Relaxed surfaces of BaTl2Te2O8 (R-3m)

Miller indices refer to the conventional cell with roughly a = 6.1 Å, c = 22.1 Å. A slab's termination, or an adsorbate's site, needn't be the most stable one. Unless it was free, the lattice is the bulk crystal's, which may come from another functional.

A (0001) slab (2 Ba, 16 O, 4 Te and 4 Tl atoms), relaxed in r2SCAN with the first 10 atoms held:
26
Lattice="6.13 0 0 -3.065 5.3088 0 0 0 29.2547" pbc="T T F"
Te 0 0 12.449
O 0 1.729 13.032
O -1.568 4.444 13.032
O 1.568 4.444 13.032
Tl 3.065 1.77 13.97
Tl 0 3.539 15.285
O 1.497 0.864 16.223
O 4.633 0.864 16.223
O 3.065 3.58 16.223
Te 0 0 16.805
Tl 0 0 8.119
O 3.065 0.046 8.88
O 1.572 2.632 8.88
O 4.558 2.632 8.88
Te 3.065 1.77 9.465
O 0 0 10.618
Ba 0 3.539 10.906
O 3.065 1.77 11.293
O 0 3.539 17.961
Ba 3.065 1.77 18.348
O 0 0 18.637
Te 0 3.539 19.789
O -1.493 2.677 20.374
O 1.493 2.677 20.374
O 0 5.263 20.374
Tl 0 0 21.135

A (01-18) slab (5 Ba, 40 O, 10 Te and 10 Tl atoms), relaxed in r2SCAN with the first 25 atoms held:
65
Lattice="6.13 0 0 0 15.9672 0 0 0 28.5028" pbc="T T F"
O 0 5.918 12.037
Te 0 4.116 12.32
Tl 3.065 6.388 12.85
O 1.568 11.335 12.811
O 4.562 11.335 12.811
O 0 0.421 12.889
O 1.497 3.619 13.237
O 4.633 3.619 13.237
Tl 0 8.566 13.198
O 3.065 14.533 13.158
Te 3.065 10.838 13.727
O 3.065 9.036 14.01
Ba 0 13.107 14.251
O 3.065 1.212 14.493
Te 3.065 15.377 14.776
Tl 0 1.682 15.305
O 1.497 6.628 15.266
O 4.633 6.628 15.266
O 3.065 11.682 15.345
O 0 9.826 15.614
Tl 3.065 3.859 15.653
O 1.568 14.88 15.692
O 4.562 14.88 15.692
Te 0 6.131 16.182
O 0 4.329 16.466
O 1.501 4.871 8.118
O 4.629 4.871 8.118
Tl 0 2.526 8.267
O 3.065 7.737 8.511
Te 3.065 4.393 8.925
O 3.065 2.579 9.067
Ba 0 6.694 9.407
O 3.065 10.704 9.527
Te 3.065 8.928 9.886
O 1.529 15.965 10.39
O 4.601 15.965 10.39
O 3.065 5.03 10.637
Tl 0 11.085 10.589
O 0 3.207 10.732
Tl 3.065 13.615 10.691
O 1.532 8.531 10.824
O 4.598 8.531 10.824
Te 0 15.538 11.279
O 0 13.729 11.57
Ba 3.065 1.889 11.707
Ba 3.065 8.359 16.796
O 0 12.486 16.932
Te 0 10.676 17.224
O 1.532 1.716 17.678
O 4.598 1.716 17.678
O 0 7.04 17.771
Tl 3.065 12.6 17.812
O 3.065 5.217 17.865
Tl 0 15.13 17.914
O 1.529 10.249 18.113
O 4.601 10.249 18.113
Te 3.065 1.32 18.617
O 3.065 15.51 18.976
Ba 0 3.553 19.096
O 3.065 7.669 19.436
Te 3.065 5.855 19.577
O 3.065 2.51 19.992
Tl 0 7.721 20.236
O 1.501 5.376 20.385
O 4.629 5.376 20.385

A (01-15) slab (4 Ba, 32 O, 8 Te and 8 Tl atoms), relaxed in r2SCAN with the first 20 atoms held:
52
Lattice="6.13 0 0 3.065 11.525 0 0 0 28.7492" pbc="T T F"
O 3.065 3.328 12.042
Tl 3.065 6.162 12.612
Te 6.13 8.494 12.645
Te 3.065 1.627 12.703
Tl 6.13 3.96 12.736
Ba 3.065 10.823 12.674
O 6.13 6.794 13.306
O 1.568 1.337 13.704
O 4.562 1.337 13.704
O 6.13 9.663 14.046
O 3.065 7.908 14.704
O 1.568 4.709 15.046
O 4.562 4.709 15.046
O 3.065 10.777 15.444
Tl 6.13 2.086 16.014
Te 3.065 4.419 16.047
Ba 6.13 6.748 16.076
Te 3.065 9.077 16.104
Tl 6.13 11.409 16.137
O 3.065 2.718 16.707
O 6.13 4.241 8.286
O 1.556 1.383 8.485
O 4.574 1.383 8.485
O 6.13 7.372 8.568
Tl 6.13 10.609 9.119
Ba 3.065 3.463 9.309
Te 6.13 5.731 9.335
Te 6.13 1.06 9.372
Tl 3.065 8.072 9.522
O 3.065 10.807 9.821
O 1.531 5.55 10.34
O 4.6 5.55 10.34
O 6.13 1.942 10.97
O 3.065 0.406 11.342
O 4.628 8.789 11.646
O 7.632 8.789 11.646
O 4.567 8.782 17.103
O 7.693 8.782 17.103
O 3.065 5.64 17.407
O 6.13 4.104 17.779
O 1.531 0.496 18.409
O 4.6 0.496 18.409
O 6.13 6.764 18.928
Tl 6.13 9.499 19.227
Te 6.13 0.315 19.414
Ba 3.065 2.583 19.44
Te 6.13 4.986 19.377
Tl 3.065 6.962 19.63
O 3.065 10.199 20.181
O 1.556 4.663 20.265
O 4.574 4.663 20.265
O 6.13 1.805 20.463
